Relaxed structures from a DFT study of CH3CH(CH3)OH adsorbed on N/Ti-terminated TiN(100)

They can include metastable forms and reference structures, such as a clean host or a free molecule. Learned potentials proposed many of the starting structures, and made any amorphous part.

A slab (C3H8N48OTi48), relaxed in rev-vdW-DF2 with the first 48 atoms held:
108
Lattice="10.7848 0 0 -4.148 9.9552 0 0 0 25" pbc="T T F"
N 0.01 0 6
Ti 2.084 0.415 6
N 4.158 0.83 6
Ti 6.232 1.244 6
N 8.306 1.659 6
Ti -0.405 2.074 6
N 1.669 2.489 6
Ti 3.743 2.904 6
N 5.817 3.318 6
Ti 7.891 3.733 6
N -0.82 4.148 6
Ti 1.254 4.563 6
N 3.328 4.978 6
Ti 5.402 5.392 6
N 7.476 5.807 6
Ti -1.234 6.222 6
N 0.84 6.637 6
Ti 2.914 7.052 6
N 4.988 7.466 6
Ti 7.062 7.881 6
N -1.649 8.296 6
Ti 0.425 8.711 6
N 2.499 9.126 6
Ti 4.573 9.54 6
Ti 0.01 0 8.115
N 2.084 0.415 8.115
Ti 4.158 0.83 8.115
N 6.232 1.244 8.115
Ti 8.306 1.659 8.115
N -0.405 2.074 8.115
Ti 1.669 2.489 8.115
N 3.743 2.904 8.115
Ti 5.817 3.318 8.115
N 7.891 3.733 8.115
Ti -0.82 4.148 8.115
N 1.254 4.563 8.115
Ti 3.328 4.978 8.115
N 5.402 5.392 8.115
Ti 7.476 5.807 8.115
N -1.234 6.222 8.115
Ti 0.84 6.637 8.115
N 2.914 7.052 8.115
Ti 4.988 7.466 8.115
N 7.062 7.881 8.115
Ti -1.649 8.296 8.115
N 0.425 8.711 8.115
Ti 2.499 9.126 8.115
N 4.573 9.54 8.115
N 0.01 0 10.243
Ti 2.087 0.417 10.22
N 4.158 0.829 10.241
Ti 6.23 1.241 10.22
N 8.306 1.656 10.242
Ti -0.404 2.078 10.219
N 1.669 2.488 10.241
Ti 3.743 2.899 10.221
N 5.817 3.322 10.246
Ti 7.892 3.738 10.22
N -0.821 4.148 10.241
Ti 1.251 4.56 10.22
N 3.329 4.978 10.241
Ti 5.403 5.41 10.235
N 7.475 5.808 10.242
Ti -1.239 6.218 10.22
N 0.842 6.638 10.242
Ti 2.93 7.058 10.228
N 4.987 7.467 10.245
Ti 7.045 7.875 10.225
N -1.652 8.295 10.243
Ti 0.428 8.715 10.218
N 2.499 9.125 10.24
Ti 4.573 9.522 10.232
Ti 0.016 0.002 12.235
Ti 4.156 0.829 12.236
Ti 8.309 1.659 12.232
Ti 1.667 2.486 12.235
Ti 5.82 3.308 12.237
Ti -0.819 4.147 12.236
Ti 3.318 4.969 12.228
Ti 7.486 5.808 12.234
Ti 0.834 6.636 12.231
Ti -1.648 8.298 12.233
Ti 2.49 9.131 12.231
Ti 4.987 7.49 12.309
N 2.084 0.415 12.388
N 6.231 1.246 12.391
N -0.404 2.074 12.389
N 3.742 2.903 12.389
N 7.892 3.731 12.388
N 1.255 4.563 12.39
N 5.403 5.379 12.406
N -1.234 6.222 12.388
N 2.902 7.049 12.377
N 7.075 7.886 12.369
N 0.424 8.71 12.389
N 4.572 9.55 12.392
H 5.148 6.213 14.449
O 5.07 7.185 14.576
H 3.034 7.34 14.957
H 4.15 9.576 15.048
C 3.985 7.47 15.507
C 4.141 8.918 15.93
H 3.942 5.453 16.317
H 5.084 9.059 16.479
H 3.305 9.215 16.581
C 4.043 6.492 16.668
H 4.997 6.59 17.209
H 3.221 6.687 17.371

A slab (C3H8N48OTi48), relaxed in rev-vdW-DF2 with the first 48 atoms held:
108
Lattice="10.7848 0 0 -4.148 9.9552 0 0 0 25" pbc="T T F"
N 0.01 0 6
Ti 2.084 0.415 6
N 4.158 0.83 6
Ti 6.232 1.244 6
N 8.306 1.659 6
Ti -0.405 2.074 6
N 1.669 2.489 6
Ti 3.743 2.904 6
N 5.817 3.318 6
Ti 7.891 3.733 6
N -0.82 4.148 6
Ti 1.254 4.563 6
N 3.328 4.978 6
Ti 5.402 5.392 6
N 7.476 5.807 6
Ti -1.234 6.222 6
N 0.84 6.637 6
Ti 2.914 7.052 6
N 4.988 7.466 6
Ti 7.062 7.881 6
N -1.649 8.296 6
Ti 0.425 8.711 6
N 2.499 9.126 6
Ti 4.573 9.54 6
Ti 0.01 0 8.115
N 2.084 0.415 8.115
Ti 4.158 0.83 8.115
N 6.232 1.244 8.115
Ti 8.306 1.659 8.115
N -0.405 2.074 8.115
Ti 1.669 2.489 8.115
N 3.743 2.904 8.115
Ti 5.817 3.318 8.115
N 7.891 3.733 8.115
Ti -0.82 4.148 8.115
N 1.254 4.563 8.115
Ti 3.328 4.978 8.115
N 5.402 5.392 8.115
Ti 7.476 5.807 8.115
N -1.234 6.222 8.115
Ti 0.84 6.637 8.115
N 2.914 7.052 8.115
Ti 4.988 7.466 8.115
N 7.062 7.881 8.115
Ti -1.649 8.296 8.115
N 0.425 8.711 8.115
Ti 2.499 9.126 8.115
N 4.573 9.54 8.115
Ti 2.084 0.419 10.221
N 4.158 0.83 10.241
Ti 6.231 1.24 10.22
N 8.306 1.663 10.242
Ti -0.403 2.078 10.22
N 1.668 2.489 10.241
Ti 3.739 2.901 10.22
N 5.817 3.318 10.241
Ti 7.891 3.752 10.232
N -0.82 4.149 10.243
Ti 1.25 4.559 10.219
N 3.331 4.979 10.242
Ti 5.418 5.399 10.228
N 7.477 5.807 10.245
Ti -1.25 6.215 10.224
N 0.837 6.636 10.242
Ti 2.918 7.056 10.219
N 4.989 7.466 10.241
Ti 7.062 7.864 10.235
N -1.65 8.296 10.243
Ti 0.427 8.713 10.221
N 2.499 9.126 10.241
Ti 4.571 9.537 10.22
N -4.138 9.952 10.246
Ti 0.009 0.01 12.237
Ti 4.157 0.83 12.235
Ti 8.305 1.659 12.233
Ti 1.67 2.49 12.236
Ti 5.811 3.313 12.23
Ti -0.812 4.147 12.236
Ti 3.323 4.977 12.231
Ti 0.842 6.638 12.232
Ti 4.975 7.47 12.23
Ti -1.642 8.299 12.233
Ti 2.497 9.127 12.236
Ti 7.487 5.788 12.308
N 2.084 0.415 12.388
N 6.231 1.245 12.389
N -0.404 2.073 12.39
N 3.743 2.904 12.39
N 7.892 3.724 12.393
N 1.256 4.564 12.388
N 5.391 5.389 12.378
N -1.22 6.224 12.367
N 2.913 7.052 12.389
N 7.059 7.894 12.405
N 0.424 8.711 12.388
N 4.571 9.542 12.388
H 7.098 7.004 14.467
O 7.444 6.09 14.569
H 5.716 5.001 14.942
H 7.757 3.563 15.09
C 6.607 5.344 15.501
C 7.423 4.15 15.958
H 5.596 7.113 16.258
H 8.31 4.482 16.519
H 6.816 3.502 16.607
C 6.175 6.255 16.636
H 7.051 6.635 17.184
H 5.534 5.706 17.34

A slab (C3H8N48OTi48), relaxed in rev-vdW-DF2 with the first 48 atoms held:
108
Lattice="10.7848 0 0 -4.148 9.9552 0 0 0 25" pbc="T T F"
N 0.01 0 6
Ti 2.084 0.415 6
N 4.158 0.83 6
Ti 6.232 1.244 6
N 8.306 1.659 6
Ti -0.405 2.074 6
N 1.669 2.489 6
Ti 3.743 2.904 6
N 5.817 3.318 6
Ti 7.891 3.733 6
N -0.82 4.148 6
Ti 1.254 4.563 6
N 3.328 4.978 6
Ti 5.402 5.392 6
N 7.476 5.807 6
Ti -1.234 6.222 6
N 0.84 6.637 6
Ti 2.914 7.052 6
N 4.988 7.466 6
Ti 7.062 7.881 6
N -1.649 8.296 6
Ti 0.425 8.711 6
N 2.499 9.126 6
Ti 4.573 9.54 6
Ti 0.01 0 8.115
N 2.084 0.415 8.115
Ti 4.158 0.83 8.115
N 6.232 1.244 8.115
Ti 8.306 1.659 8.115
N -0.405 2.074 8.115
Ti 1.669 2.489 8.115
N 3.743 2.904 8.115
Ti 5.817 3.318 8.115
N 7.891 3.733 8.115
Ti -0.82 4.148 8.115
N 1.254 4.563 8.115
Ti 3.328 4.978 8.115
N 5.402 5.392 8.115
Ti 7.476 5.807 8.115
N -1.234 6.222 8.115
Ti 0.84 6.637 8.115
N 2.914 7.052 8.115
Ti 4.988 7.466 8.115
N 7.062 7.881 8.115
Ti -1.649 8.296 8.115
N 0.425 8.711 8.115
Ti 2.499 9.126 8.115
N 4.573 9.54 8.115
N 0.01 0.003 10.242
Ti 2.086 0.42 10.219
N 4.157 0.83 10.241
Ti 6.228 1.243 10.221
N 8.306 1.66 10.243
Ti -0.405 2.091 10.224
N 1.669 2.489 10.242
Ti 3.74 2.9 10.22
N 5.82 3.32 10.246
Ti 7.908 3.74 10.235
N -0.819 4.148 10.245
Ti 1.237 4.556 10.232
N 3.325 4.976 10.242
Ti 5.406 5.395 10.22
N 7.478 5.806 10.241
Ti -1.234 6.205 10.228
N 0.84 6.637 10.241
Ti 2.917 7.054 10.22
N 4.987 7.466 10.24
Ti 7.059 7.876 10.219
N -1.649 8.293 10.242
Ti 0.426 8.716 10.22
N 2.499 9.126 10.241
Ti 4.571 9.537 10.221
Ti 4.157 0.828 12.236
Ti 8.306 1.651 12.233
Ti 1.673 2.482 12.236
Ti 5.808 3.316 12.237
Ti 3.328 4.979 12.232
Ti 7.468 5.817 12.23
Ti 0.843 6.645 12.23
Ti 4.985 7.468 12.236
Ti -1.65 8.301 12.232
Ti 2.498 9.126 12.235
Ti -4.138 9.953 12.232
Ti -0.798 4.146 12.309
N 2.084 0.413 12.388
N 6.232 1.244 12.388
N -0.402 2.06 12.367
N 3.745 2.904 12.39
N 7.878 3.73 12.405
N 1.264 4.566 12.392
N 5.4 5.393 12.388
N -1.236 6.234 12.379
N 2.913 7.053 12.389
N 7.061 7.881 12.389
N 0.424 8.711 12.39
N 4.573 9.541 12.388
H 8.713 4.032 14.467
O -1.095 4.066 14.573
H -0.783 6.084 14.951
H 1.352 4.789 15.076
C -0.737 5.127 15.506
C 0.687 4.854 15.95
H 8.029 5.339 16.284
H 0.741 3.905 16.503
H 1.043 5.665 16.602
C -1.734 5.154 16.651
H -1.723 4.197 17.196
H -1.483 5.96 17.355

A slab (C3H8N48OTi48), relaxed in rev-vdW-DF2 with the first 48 atoms held:
108
Lattice="10.7848 0 0 -4.148 9.9552 0 0 0 25" pbc="T T F"
N 0.01 0 6
Ti 2.084 0.415 6
N 4.158 0.83 6
Ti 6.232 1.244 6
N 8.306 1.659 6
Ti -0.405 2.074 6
N 1.669 2.489 6
Ti 3.743 2.904 6
N 5.817 3.318 6
Ti 7.891 3.733 6
N -0.82 4.148 6
Ti 1.254 4.563 6
N 3.328 4.978 6
Ti 5.402 5.392 6
N 7.476 5.807 6
Ti -1.234 6.222 6
N 0.84 6.637 6
Ti 2.914 7.052 6
N 4.988 7.466 6
Ti 7.062 7.881 6
N -1.649 8.296 6
Ti 0.425 8.711 6
N 2.499 9.126 6
Ti 4.573 9.54 6
Ti 0.01 0 8.115
N 2.084 0.415 8.115
Ti 4.158 0.83 8.115
N 6.232 1.244 8.115
Ti 8.306 1.659 8.115
N -0.405 2.074 8.115
Ti 1.669 2.489 8.115
N 3.743 2.904 8.115
Ti 5.817 3.318 8.115
N 7.891 3.733 8.115
Ti -0.82 4.148 8.115
N 1.254 4.563 8.115
Ti 3.328 4.978 8.115
N 5.402 5.392 8.115
Ti 7.476 5.807 8.115
N -1.234 6.222 8.115
Ti 0.84 6.637 8.115
N 2.914 7.052 8.115
Ti 4.988 7.466 8.115
N 7.062 7.881 8.115
Ti -1.649 8.296 8.115
N 0.425 8.711 8.115
Ti 2.499 9.126 8.115
N 4.573 9.54 8.115
N 0.01 0.001 10.242
Ti 2.08 0.411 10.219
N 4.16 0.831 10.242
Ti 6.248 1.25 10.228
N 8.306 1.659 10.245
Ti -0.421 2.067 10.224
N 1.667 2.488 10.242
Ti 3.748 2.908 10.219
N 5.819 3.318 10.241
Ti 7.892 3.716 10.235
N -0.82 4.148 10.243
Ti 1.257 4.565 10.221
N 3.329 4.978 10.24
Ti 5.401 5.388 10.22
N 7.477 5.804 10.246
Ti -1.234 6.226 10.221
N 0.839 6.637 10.241
Ti 2.912 7.047 10.22
N 4.988 7.47 10.242
Ti 7.064 7.886 10.22
N -1.65 8.296 10.241
Ti 0.421 8.708 10.22
N 2.499 9.125 10.241
Ti 4.573 9.559 10.232
Ti 0.017 -0.001 12.236
Ti 4.154 0.829 12.232
Ti 1.672 2.49 12.232
Ti 5.805 3.322 12.23
Ti -0.811 4.151 12.232
Ti 3.327 4.979 12.236
Ti 7.476 5.817 12.237
Ti 0.839 6.638 12.235
Ti 4.987 7.466 12.232
Ti -1.648 8.297 12.236
Ti 2.493 9.12 12.23
Ti 8.316 1.639 12.309
N 2.085 0.416 12.388
N 6.221 1.241 12.379
N -0.391 2.076 12.367
N 3.743 2.904 12.389
N 7.889 3.746 12.405
N 1.254 4.563 12.388
N 5.401 5.394 12.388
N -1.234 6.223 12.388
N 2.913 7.052 12.389
N 7.062 7.88 12.39
N 0.425 8.711 12.39
N 4.574 9.531 12.392
H 7.957 2.869 14.46
O 8.284 1.949 14.572
H 6.51 0.944 14.971
H 4.329 9.356 15.057
C 7.43 1.235 15.513
C 4.045 9.949 15.938
H 6.534 3.044 16.318
H 9.109 0.274 16.481
H 3.42 9.327 16.595
C 7.074 2.151 16.671
H 7.982 2.475 17.201
H 6.421 1.628 17.384

A slab (C3H8N48OTi48), relaxed in rev-vdW-DF2 with the first 48 atoms held:
108
Lattice="10.7848 0 0 -4.148 9.9552 0 0 0 25" pbc="T T F"
N 0.01 0 6
Ti 2.084 0.415 6
N 4.158 0.83 6
Ti 6.232 1.244 6
N 8.306 1.659 6
Ti -0.405 2.074 6
N 1.669 2.489 6
Ti 3.743 2.904 6
N 5.817 3.318 6
Ti 7.891 3.733 6
N -0.82 4.148 6
Ti 1.254 4.563 6
N 3.328 4.978 6
Ti 5.402 5.392 6
N 7.476 5.807 6
Ti -1.234 6.222 6
N 0.84 6.637 6
Ti 2.914 7.052 6
N 4.988 7.466 6
Ti 7.062 7.881 6
N -1.649 8.296 6
Ti 0.425 8.711 6
N 2.499 9.126 6
Ti 4.573 9.54 6
Ti 0.01 0 8.115
N 2.084 0.415 8.115
Ti 4.158 0.83 8.115
N 6.232 1.244 8.115
Ti 8.306 1.659 8.115
N -0.405 2.074 8.115
Ti 1.669 2.489 8.115
N 3.743 2.904 8.115
Ti 5.817 3.318 8.115
N 7.891 3.733 8.115
Ti -0.82 4.148 8.115
N 1.254 4.563 8.115
Ti 3.328 4.978 8.115
N 5.402 5.392 8.115
Ti 7.476 5.807 8.115
N -1.234 6.222 8.115
Ti 0.84 6.637 8.115
N 2.914 7.052 8.115
Ti 4.988 7.466 8.115
N 7.062 7.881 8.115
Ti -1.649 8.296 8.115
N 0.425 8.711 8.115
Ti 2.499 9.126 8.115
N 4.573 9.54 8.115
N 0.012 0.001 10.242
Ti 2.1 0.421 10.228
N 4.158 0.83 10.245
Ti 6.216 1.238 10.225
N 8.304 1.658 10.242
Ti -0.4 2.079 10.219
N 1.671 2.488 10.241
Ti 3.744 2.886 10.235
N 5.817 3.318 10.242
Ti 7.894 3.736 10.221
N -0.819 4.148 10.24
Ti 1.253 4.559 10.22
N 3.328 4.974 10.246
Ti 5.403 5.397 10.221
N 7.476 5.807 10.241
Ti -1.236 6.218 10.22
N 0.84 6.64 10.242
Ti 2.916 7.056 10.22
N 4.987 7.467 10.241
Ti 7.058 7.878 10.22
N -1.65 8.296 10.241
Ti 0.425 8.73 10.232
N 2.498 9.126 10.243
Ti 4.569 9.537 10.219
Ti 8.309 1.66 12.232
Ti 1.657 2.493 12.23
Ti 5.826 3.322 12.232
Ti -0.822 4.15 12.236
Ti 3.327 4.988 12.236
Ti 7.476 5.808 12.235
Ti 0.839 6.637 12.233
Ti 4.989 7.468 12.236
Ti -1.656 8.29 12.23
Ti 2.505 9.125 12.237
Ti -4.143 9.954 12.231
Ti 4.166 0.808 12.309
N 2.073 0.411 12.379
N 6.245 1.247 12.368
N -0.405 2.074 12.389
N 3.741 2.918 12.405
N 7.891 3.733 12.388
N 1.253 4.565 12.388
N 5.403 5.393 12.388
N -1.235 6.222 12.389
N 2.914 7.05 12.39
N 7.062 7.882 12.39
N 0.426 8.701 12.392
N 4.574 9.541 12.388
H 3.84 2.063 14.438
O 4.129 1.132 14.574
H 2.291 0.25 14.969
H -0.002 8.529 15.049
C 3.228 0.475 15.512
C -0.246 9.139 15.932
H 2.461 2.341 16.323
H 0.687 9.351 16.475
H -0.913 8.558 16.586
C 2.936 1.41 16.673
H 3.864 1.668 17.205
H 2.247 0.931 17.383
